Relaxed crystal structures

CaGe2 (P-3m1), relaxed in r2SCAN+rVV10:
{"group": "P-3m1", "cell": {"a": 4, "c": 4.915}, "sites": [["Ca", "1a", 0, 0, 0], ["Ge", "2d", "1/3", "2/3", 0.3954]]}

SrSn2 (P-3m1), relaxed in r2SCAN+rVV10:
{"group": "P-3m1", "cell": {"a": 4.566, "c": 5.403}, "sites": [["Sr", "1a", 0, 0, 0], ["Sn", "2d", "1/3", "2/3", 0.3866]]}

BaSn2 (P-3m1), relaxed in r2SCAN+rVV10:
{"group": "P-3m1", "cell": {"a": 4.685, "c": 5.559}, "sites": [["Ba", "1a", 0, 0, 0], ["Sn", "2d", "1/3", "2/3", 0.3967]]}
